Relaxed structures: Pm-3m BaSnO3(100) on C2/m As2Te3(100)

5 cells of BaSnO3(100) on 2 of As2Te3(100), with [010] along [010]; the film is strained by −2.5% and −2.8% in the plane and +1.9% along its normal. The learned potential PET-MAD placed the film on the substrate, for up to three pairs of terminations. DFT then relaxed up to 6 Å on each side of the interface, with the rest of the substrate held and the rest of the film rigid, and the same atoms of each slab alone.

The interface (32 As, 25 Ba, 75 O, 25 Sn and 48 Te atoms), relaxed in r2SCAN+rVV10:
205
Lattice="4.0217 0 0 0 20.045 0 0 0 64" pbc="T T F"
Te 2.009 5.13 7.034
Te 2.009 15.152 7.034
As 4.021 6.503 8.233
As 4.021 16.526 8.233
Te 4.013 1.828 8.447
Te 4.013 11.85 8.447
As 2.002 3.485 9.573
As 2.002 13.507 9.573
Te 2.004 8.779 9.881
Te 2.004 18.802 9.881
Te 4.019 5.363 10.598
Te 4.019 15.385 10.598
As 4.012 0.605 10.909
As 4.012 10.628 10.909
Te 2.004 2.265 12.028
Te 2.004 12.288 12.028
As 2.011 7.554 12.204
As 2.011 17.576 12.204
Te 0 8.959 13.411
Te 0 18.982 13.411
Te 0 4.615 14.402
Te 0 14.637 14.402
As 2.011 6.02 15.61
As 2.011 16.042 15.61
Te 2.011 1.298 15.785
Te 2.011 11.32 15.785
As 0 2.949 16.895
As 0 12.971 16.895
Te 0 8.182 17.164
Te 0 18.204 17.164
Te 2.011 4.8 17.952
Te 2.011 14.823 17.952
As 2.011 0.011 18.222
As 2.011 10.034 18.222
Te 0 1.662 19.331
Te 0 11.685 19.331
As 0 6.962 19.507
As 0 16.985 19.507
Te 2.011 8.367 20.714
Te 2.011 18.39 20.714
Te 2.011 4.023 21.705
Te 2.011 14.046 21.705
As 0 5.428 22.912
As 0 15.45 22.912
Te 0 0.706 23.088
Te 0 10.728 23.088
As 2.011 2.357 24.197
As 2.011 12.379 24.197
Te 2.011 7.59 24.467
Te 2.011 17.612 24.467
Te 0 4.208 25.255
Te 0 14.231 25.255
As 0 9.442 25.524
As 0 19.464 25.524
Te 2.011 1.07 26.634
Te 2.011 11.093 26.634
As 2.011 6.37 26.809
As 2.011 16.393 26.809
Te 0 7.775 28.016
Te 0 17.798 28.016
Te 0 3.431 29.008
Te 0 13.454 29.008
As 2.01 4.827 30.235
As 2.01 14.853 30.219
Te 2.008 10.202 30.273
Te 2.001 0.136 30.42
As 4.019 11.803 31.446
As 4.016 1.792 31.558
Te 4.02 7.035 31.747
Te 4.01 17.034 31.752
Te 2.007 13.589 32.53
Te 2.004 3.618 32.583
As 2.006 8.952 32.724
As 1.995 18.91 32.793
Te 4.019 10.531 33.922
Te 4.011 0.496 33.974
As 4.006 15.769 34.048
As 0.004 5.929 34.128
Te 2.008 7.438 35.158
Te 1.992 17.13 35.277
O 3.901 -0.001 38.04
O 3.901 4.03 38.043
O 1.891 2.016 38.089
O 3.905 8.005 38.095
O 1.893 10.03 38.081
Sn 1.893 12.029 38.145
O 3.904 12.026 38.092
O 1.894 14.025 38.074
Sn 1.895 16.033 38.127
O 3.907 16.066 38.118
Sn 1.891 0.022 38.164
Sn 1.891 4.01 38.165
O 1.89 6.003 38.214
Sn 1.893 8.023 38.161
O 1.891 18.072 38.22
Ba 3.904 14.04 40.145
O 1.891 0.052 40.208
Ba 3.902 2.012 40.169
O 1.891 3.981 40.209
Ba 3.902 6.02 40.168
O 1.893 8.047 40.206
Ba 3.903 10.036 40.153
O 1.893 12.031 40.196
O 1.895 16.017 40.192
Ba 3.903 18.041 40.158
Sn 1.891 0.009 42.3
O 3.902 0.013 42.288
O 1.891 2.013 42.31
Sn 1.891 4.016 42.302
O 3.902 4.017 42.286
O 1.891 6.021 42.286
Sn 1.892 8.029 42.298
O 3.903 8.024 42.291
O 1.892 10.032 42.294
Sn 1.892 12.036 42.294
O 3.903 12.033 42.284
O 1.892 14.038 42.293
Sn 1.892 16.042 42.289
O 3.903 16.046 42.289
O 1.891 18.049 42.282
O 1.892 0.008 44.386
Ba 3.902 2.013 44.386
O 1.892 4.017 44.386
Ba 3.902 6.022 44.386
O 1.892 8.026 44.386
Ba 3.902 10.031 44.386
O 1.892 12.035 44.386
Ba 3.902 14.04 44.386
O 1.892 16.044 44.386
Ba 3.902 18.049 44.386
Sn 1.892 0.008 46.487
O 3.902 0.008 46.487
O 1.892 2.013 46.487
Sn 1.892 4.017 46.487
O 3.902 4.017 46.487
O 1.892 6.022 46.487
Sn 1.892 8.026 46.487
O 3.902 8.026 46.487
O 1.892 10.031 46.487
Sn 1.892 12.035 46.487
O 3.902 12.035 46.487
O 1.892 14.04 46.487
Sn 1.892 16.044 46.487
O 3.902 16.044 46.487
O 1.892 18.049 46.487
O 1.892 0.008 48.587
Ba 3.902 2.013 48.587
O 1.892 4.017 48.587
Ba 3.902 6.022 48.587
O 1.892 8.026 48.587
Ba 3.902 10.031 48.587
O 1.892 12.035 48.587
Ba 3.902 14.04 48.587
O 1.892 16.044 48.587
Ba 3.902 18.049 48.587
Sn 1.892 0.008 50.688
O 3.902 0.008 50.688
O 1.892 2.013 50.688
Sn 1.892 4.017 50.688
O 3.902 4.017 50.688
O 1.892 6.022 50.688
Sn 1.892 8.026 50.688
O 3.902 8.026 50.688
O 1.892 10.031 50.688
Sn 1.892 12.035 50.688
O 3.902 12.035 50.688
O 1.892 14.04 50.688
Sn 1.892 16.044 50.688
O 3.902 16.044 50.688
O 1.892 18.049 50.688
O 1.891 0.009 52.784
Ba 3.901 2.011 52.763
O 1.891 4.018 52.784
Ba 3.901 6.02 52.763
O 1.891 8.027 52.784
Ba 3.901 10.029 52.763
O 1.891 12.036 52.784
Ba 3.901 14.038 52.763
O 1.891 16.045 52.784
Ba 3.901 18.047 52.763
Sn 1.891 0.007 54.891
O 3.902 0.007 54.875
O 1.892 2.011 54.873
Sn 1.891 4.016 54.891
O 3.902 4.016 54.875
O 1.892 6.02 54.873
Sn 1.891 8.025 54.891
O 3.902 8.025 54.875
O 1.892 10.029 54.873
Sn 1.891 12.034 54.891
O 3.902 12.034 54.875
O 1.892 14.038 54.873
Sn 1.891 16.043 54.891
O 3.902 16.043 54.875
O 1.892 18.047 54.873
Ba 3.903 2.011 56.878
Ba 3.903 6.02 56.878
Ba 3.903 10.029 56.878
Ba 3.903 14.038 56.878
Ba 3.903 18.047 56.878
O 1.889 0.006 56.962
O 1.889 4.015 56.962
O 1.889 8.024 56.962
O 1.889 12.033 56.962
O 1.889 16.042 56.962

The strained slab of Pm-3m BaSnO3(100) alone (25 Ba, 75 O and 25 Sn atoms), relaxed in r2SCAN+rVV10:
125
Lattice="4.0217 0 0 0 20.045 0 0 0 32" pbc="T T F"
Sn 1.884 0.019 6.625
O 3.894 0.019 6.588
O 1.884 2.023 6.572
Sn 1.884 4.028 6.625
O 3.894 4.028 6.588
O 1.884 6.032 6.572
Sn 1.884 8.037 6.625
O 3.894 8.037 6.588
O 1.884 10.041 6.572
Sn 1.884 12.046 6.625
O 3.894 12.046 6.588
O 1.884 14.05 6.572
Sn 1.884 16.055 6.625
O 3.894 16.055 6.588
O 1.884 18.059 6.572
Ba 3.894 2.023 8.63
Ba 3.894 6.032 8.63
Ba 3.894 10.041 8.63
Ba 3.894 14.05 8.63
Ba 3.894 18.059 8.63
O 1.884 0.019 8.672
O 1.884 4.028 8.672
O 1.884 8.037 8.672
O 1.884 12.046 8.672
O 1.884 16.055 8.672
Sn 1.884 0.019 10.77
O 3.894 0.019 10.762
O 1.884 2.024 10.76
Sn 1.884 4.028 10.77
O 3.894 4.028 10.762
O 1.884 6.033 10.76
Sn 1.884 8.037 10.77
O 3.894 8.037 10.762
O 1.884 10.042 10.76
Sn 1.884 12.046 10.77
O 3.894 12.046 10.762
O 1.884 14.051 10.76
Sn 1.884 16.055 10.77
O 3.894 16.055 10.762
O 1.884 18.06 10.76
O 1.884 0.02 12.859
Ba 3.894 2.024 12.859
O 1.884 4.029 12.859
Ba 3.894 6.033 12.859
O 1.884 8.038 12.859
Ba 3.894 10.042 12.859
O 1.884 12.047 12.859
Ba 3.894 14.051 12.859
O 1.884 16.056 12.859
Ba 3.894 18.06 12.859
Sn 1.884 0.02 14.96
O 3.894 0.02 14.96
O 1.884 2.024 14.96
Sn 1.884 4.029 14.96
O 3.894 4.029 14.96
O 1.884 6.033 14.96
Sn 1.884 8.038 14.96
O 3.894 8.038 14.96
O 1.884 10.042 14.96
Sn 1.884 12.047 14.96
O 3.894 12.047 14.96
O 1.884 14.051 14.96
Sn 1.884 16.056 14.96
O 3.894 16.056 14.96
O 1.884 18.06 14.96
O 1.884 0.02 17.061
Ba 3.894 2.024 17.061
O 1.884 4.029 17.061
Ba 3.894 6.033 17.061
O 1.884 8.038 17.061
Ba 3.894 10.042 17.061
O 1.884 12.047 17.061
Ba 3.894 14.051 17.061
O 1.884 16.056 17.061
Ba 3.894 18.06 17.061
Sn 1.884 0.02 19.162
O 3.894 0.02 19.162
O 1.884 2.024 19.162
Sn 1.884 4.029 19.162
O 3.894 4.029 19.162
O 1.884 6.033 19.162
Sn 1.884 8.038 19.162
O 3.894 8.038 19.162
O 1.884 10.042 19.162
Sn 1.884 12.047 19.162
O 3.894 12.047 19.162
O 1.884 14.051 19.162
Sn 1.884 16.056 19.162
O 3.894 16.056 19.162
O 1.884 18.06 19.162
Ba 3.893 2.022 21.236
Ba 3.893 6.031 21.236
Ba 3.893 10.04 21.236
Ba 3.893 14.049 21.236
Ba 3.893 18.058 21.236
O 1.883 0.02 21.258
O 1.883 4.029 21.258
O 1.883 8.038 21.258
O 1.883 12.047 21.258
O 1.883 16.056 21.258
O 3.894 0.018 23.349
O 1.884 2.022 23.346
O 3.894 4.027 23.349
O 1.884 6.031 23.346
O 3.894 8.036 23.349
O 1.884 10.04 23.346
O 3.894 12.045 23.349
O 1.884 14.049 23.346
O 3.894 16.054 23.349
O 1.884 18.058 23.346
Sn 1.883 0.018 23.365
Sn 1.883 4.027 23.365
Sn 1.883 8.036 23.365
Sn 1.883 12.045 23.365
Sn 1.883 16.054 23.365
O 1.881 0.018 25.436
Ba 3.895 2.022 25.352
O 1.881 4.027 25.436
Ba 3.895 6.032 25.352
O 1.881 8.036 25.436
Ba 3.895 10.04 25.352
O 1.881 12.045 25.436
Ba 3.895 14.05 25.352
O 1.881 16.054 25.436
Ba 3.895 18.058 25.352

The interface (32 As, 25 Ba, 75 O, 25 Sn and 48 Te atoms), relaxed in r2SCAN+rVV10:
205
Lattice="4.0217 0 0 0 20.045 0 0 0 64" pbc="T T F"
Te 2.009 5.13 7.045
Te 2.009 15.152 7.045
As 4.021 6.503 8.244
As 4.021 16.526 8.244
Te 4.013 1.828 8.459
Te 4.013 11.85 8.459
As 2.002 3.485 9.585
As 2.002 13.507 9.585
Te 2.004 8.779 9.892
Te 2.004 18.802 9.892
Te 4.019 5.363 10.609
Te 4.019 15.385 10.609
As 4.012 0.605 10.92
As 4.012 10.628 10.92
Te 2.004 2.265 12.039
Te 2.004 12.288 12.039
As 2.011 7.554 12.215
As 2.011 17.576 12.215
Te 0 8.959 13.422
Te 0 18.982 13.422
Te 0 4.615 14.414
Te 0 14.637 14.414
As 2.011 6.02 15.621
As 2.011 16.042 15.621
Te 2.011 1.298 15.797
Te 2.011 11.32 15.797
As 0 2.949 16.906
As 0 12.971 16.906
Te 0 8.182 17.175
Te 0 18.204 17.175
Te 2.011 4.8 17.963
Te 2.011 14.823 17.963
As 2.011 0.011 18.233
As 2.011 10.034 18.233
Te 0 1.662 19.342
Te 0 11.685 19.342
As 0 6.962 19.518
As 0 16.985 19.518
Te 2.011 8.367 20.725
Te 2.011 18.39 20.725
Te 2.011 4.023 21.716
Te 2.011 14.046 21.716
As 0 5.428 22.924
As 0 15.45 22.924
Te 0 0.706 23.099
Te 0 10.728 23.099
As 2.011 2.357 24.208
As 2.011 12.379 24.208
Te 2.011 7.59 24.478
Te 2.011 17.612 24.478
Te 0 4.208 25.266
Te 0 14.231 25.266
As 0 9.442 25.536
As 0 19.464 25.536
Te 2.011 1.07 26.645
Te 2.011 11.093 26.645
As 2.011 6.37 26.82
As 2.011 16.393 26.82
Te 0 7.775 28.028
Te 0 17.798 28.028
Te 0 3.431 29.019
Te 0 13.454 29.019
As 2.013 4.843 30.225
As 2.014 14.854 30.235
Te 2.019 10.227 30.302
Te 2.023 0.14 30.465
As 0.012 1.785 31.546
As 0.016 11.825 31.472
Te 0.019 7.076 31.666
Te 0.008 17.114 31.736
Te 2.024 3.662 32.581
Te 2.016 13.633 32.56
As 2.029 8.908 32.766
As 2.016 18.87 32.902
Te 0.016 10.512 33.934
Te 0.007 0.508 33.995
As 0.039 5.848 33.99
As 0.029 15.866 34.036
Te 2.051 7.308 35.14
Te 2.035 17.177 35.41
O 2.192 1.493 38.088
Ba 0.181 3.502 38.141
O 2.191 5.472 38.105
O 2.188 9.503 38.1
Ba 0.178 11.483 38.126
O 2.189 13.506 38.089
O 2.203 17.559 38.055
Ba 0.179 19.589 38.135
Ba 0.163 7.502 38.222
Ba 0.172 15.446 38.166
O 2.19 15.521 40.145
O 0.183 17.516 40.13
Sn 2.194 17.527 40.146
O 0.18 1.482 40.171
Sn 2.191 1.489 40.15
O 2.19 3.486 40.191
O 0.178 5.493 40.188
Sn 2.188 5.487 40.163
O 2.186 7.497 40.196
O 0.177 9.505 40.185
Sn 2.187 9.506 40.161
O 2.189 11.507 40.18
O 0.178 13.516 40.177
Sn 2.189 13.505 40.151
O 2.192 19.526 40.166
O 2.192 1.476 42.263
Ba 0.18 3.488 42.276
O 2.19 5.491 42.269
Ba 0.179 7.497 42.282
O 2.19 9.507 42.267
Ba 0.179 11.507 42.274
O 2.191 13.523 42.26
Ba 0.181 15.515 42.27
O 2.193 17.518 42.253
Ba 0.181 19.53 42.27
O 0.181 1.485 44.357
Sn 2.192 1.485 44.357
O 2.192 3.489 44.357
O 0.181 5.494 44.357
Sn 2.192 5.494 44.357
O 2.192 7.498 44.357
O 0.181 9.503 44.357
Sn 2.192 9.503 44.357
O 2.192 11.507 44.357
O 0.181 13.512 44.357
Sn 2.192 13.512 44.357
O 2.192 15.516 44.357
O 0.181 17.521 44.357
Sn 2.192 17.521 44.357
O 2.192 19.525 44.357
O 2.192 1.485 46.457
Ba 0.181 3.489 46.457
O 2.192 5.494 46.457
Ba 0.181 7.498 46.457
O 2.192 9.503 46.457
Ba 0.181 11.507 46.457
O 2.192 13.512 46.457
Ba 0.181 15.516 46.457
O 2.192 17.521 46.457
Ba 0.181 19.525 46.457
O 0.181 1.485 48.558
Sn 2.192 1.485 48.558
O 2.192 3.489 48.558
O 0.181 5.494 48.558
Sn 2.192 5.494 48.558
O 2.192 7.498 48.558
O 0.181 9.503 48.558
Sn 2.192 9.503 48.558
O 2.192 11.507 48.558
O 0.181 13.512 48.558
Sn 2.192 13.512 48.558
O 2.192 15.516 48.558
O 0.181 17.521 48.558
Sn 2.192 17.521 48.558
O 2.192 19.525 48.558
O 2.192 1.485 50.659
Ba 0.181 3.489 50.659
O 2.192 5.494 50.659
Ba 0.181 7.498 50.659
O 2.192 9.503 50.659
Ba 0.181 11.507 50.659
O 2.192 13.512 50.659
Ba 0.181 15.516 50.659
O 2.192 17.521 50.659
Ba 0.181 19.525 50.659
Sn 2.192 1.484 52.748
Sn 2.192 5.493 52.748
Sn 2.192 9.502 52.748
Sn 2.192 13.511 52.748
Sn 2.192 17.52 52.748
O 0.181 1.485 52.755
O 2.193 3.489 52.755
O 0.181 5.494 52.755
O 2.193 7.497 52.755
O 0.181 9.503 52.755
O 2.193 11.507 52.755
O 0.181 13.512 52.755
O 2.193 15.515 52.755
O 0.181 17.521 52.755
O 2.193 19.524 52.755
O 2.191 1.484 54.844
O 2.191 5.493 54.844
O 2.191 9.502 54.844
O 2.191 13.511 54.844
O 2.191 17.52 54.844
Ba 0.179 3.487 54.895
Ba 0.179 7.496 54.895
Ba 0.179 11.505 54.895
Ba 0.179 15.514 54.895
Ba 0.179 19.523 54.895
O 0.18 1.483 56.938
Sn 2.191 1.483 56.9
O 0.18 5.492 56.938
Sn 2.191 5.492 56.9
O 0.18 9.501 56.938
Sn 2.191 9.501 56.9
O 0.18 13.51 56.938
Sn 2.191 13.51 56.9
O 0.18 17.519 56.938
Sn 2.191 17.519 56.9
O 2.193 3.487 56.954
O 2.193 7.496 56.954
O 2.193 11.505 56.954
O 2.193 15.514 56.954
O 2.193 19.523 56.954

The strained slab of Pm-3m BaSnO3(100) alone (25 Ba, 75 O and 25 Sn atoms), relaxed in r2SCAN+rVV10:
125
Lattice="4.0217 0 0 0 20.045 0 0 0 32" pbc="T T F"
O 2.204 1.487 6.566
O 2.204 5.496 6.566
O 2.204 9.505 6.566
O 2.204 13.514 6.566
O 2.204 17.523 6.566
Ba 0.193 3.491 6.656
Ba 0.193 7.5 6.656
Ba 0.193 11.509 6.656
Ba 0.193 15.518 6.656
Ba 0.193 19.527 6.656
Sn 2.204 1.487 8.632
Sn 2.204 5.496 8.632
Sn 2.204 9.505 8.632
Sn 2.204 13.514 8.632
Sn 2.204 17.523 8.632
O 0.193 1.487 8.655
O 2.204 3.492 8.658
O 0.193 5.496 8.655
O 2.204 7.501 8.658
O 0.193 9.505 8.655
O 2.204 11.51 8.658
O 0.193 13.514 8.655
O 2.204 15.519 8.658
O 0.193 17.523 8.655
O 2.204 19.528 8.658
O 2.204 1.488 10.744
O 2.204 5.497 10.744
O 2.204 9.506 10.744
O 2.204 13.515 10.744
O 2.204 17.524 10.744
Ba 0.193 3.492 10.758
Ba 0.193 7.501 10.758
Ba 0.193 11.51 10.758
Ba 0.193 15.519 10.758
Ba 0.193 19.528 10.758
O 0.194 1.488 12.839
Sn 2.204 1.488 12.839
O 2.204 3.493 12.839
O 0.194 5.497 12.839
Sn 2.204 5.497 12.839
O 2.204 7.502 12.839
O 0.194 9.506 12.839
Sn 2.204 9.506 12.839
O 2.204 11.51 12.839
O 0.194 13.515 12.839
Sn 2.204 13.515 12.839
O 2.204 15.52 12.839
O 0.194 17.524 12.839
Sn 2.204 17.524 12.839
O 2.204 19.529 12.839
O 2.204 1.488 14.939
Ba 0.194 3.493 14.939
O 2.204 5.497 14.939
Ba 0.194 7.502 14.939
O 2.204 9.506 14.939
Ba 0.194 11.51 14.939
O 2.204 13.515 14.939
Ba 0.194 15.52 14.939
O 2.204 17.524 14.939
Ba 0.194 19.529 14.939
O 0.194 1.488 17.04
Sn 2.204 1.488 17.04
O 2.204 3.493 17.04
O 0.194 5.497 17.04
Sn 2.204 5.497 17.04
O 2.204 7.502 17.04
O 0.194 9.506 17.04
Sn 2.204 9.506 17.04
O 2.204 11.51 17.04
O 0.194 13.515 17.04
Sn 2.204 13.515 17.04
O 2.204 15.52 17.04
O 0.194 17.524 17.04
Sn 2.204 17.524 17.04
O 2.204 19.529 17.04
O 2.204 1.488 19.141
Ba 0.194 3.493 19.141
O 2.204 5.497 19.141
Ba 0.194 7.502 19.141
O 2.204 9.506 19.141
Ba 0.194 11.51 19.141
O 2.204 13.515 19.141
Ba 0.194 15.52 19.141
O 2.204 17.524 19.141
Ba 0.194 19.529 19.141
O 0.194 1.488 21.237
Sn 2.205 1.487 21.23
O 2.206 3.492 21.237
O 0.194 5.497 21.237
Sn 2.205 5.496 21.23
O 2.206 7.501 21.237
O 0.194 9.506 21.237
Sn 2.205 9.505 21.23
O 2.206 11.51 21.237
O 0.194 13.515 21.237
Sn 2.205 13.514 21.23
O 2.206 15.519 21.237
O 0.194 17.524 21.237
Sn 2.205 17.523 21.23
O 2.206 19.528 21.237
O 2.204 1.487 23.326
O 2.204 5.496 23.326
O 2.204 9.505 23.326
O 2.204 13.514 23.326
O 2.204 17.523 23.326
Ba 0.192 3.49 23.378
Ba 0.192 7.499 23.378
Ba 0.192 11.508 23.378
Ba 0.192 15.517 23.378
Ba 0.192 19.526 23.378
O 0.193 1.486 25.42
Sn 2.203 1.486 25.382
O 2.206 3.49 25.436
O 0.193 5.495 25.42
Sn 2.203 5.495 25.382
O 2.206 7.499 25.436
O 0.193 9.504 25.42
Sn 2.203 9.504 25.382
O 2.206 11.508 25.436
O 0.193 13.513 25.42
Sn 2.203 13.513 25.382
O 2.206 15.517 25.436
O 0.193 17.522 25.42
Sn 2.203 17.522 25.382
O 2.206 19.526 25.436
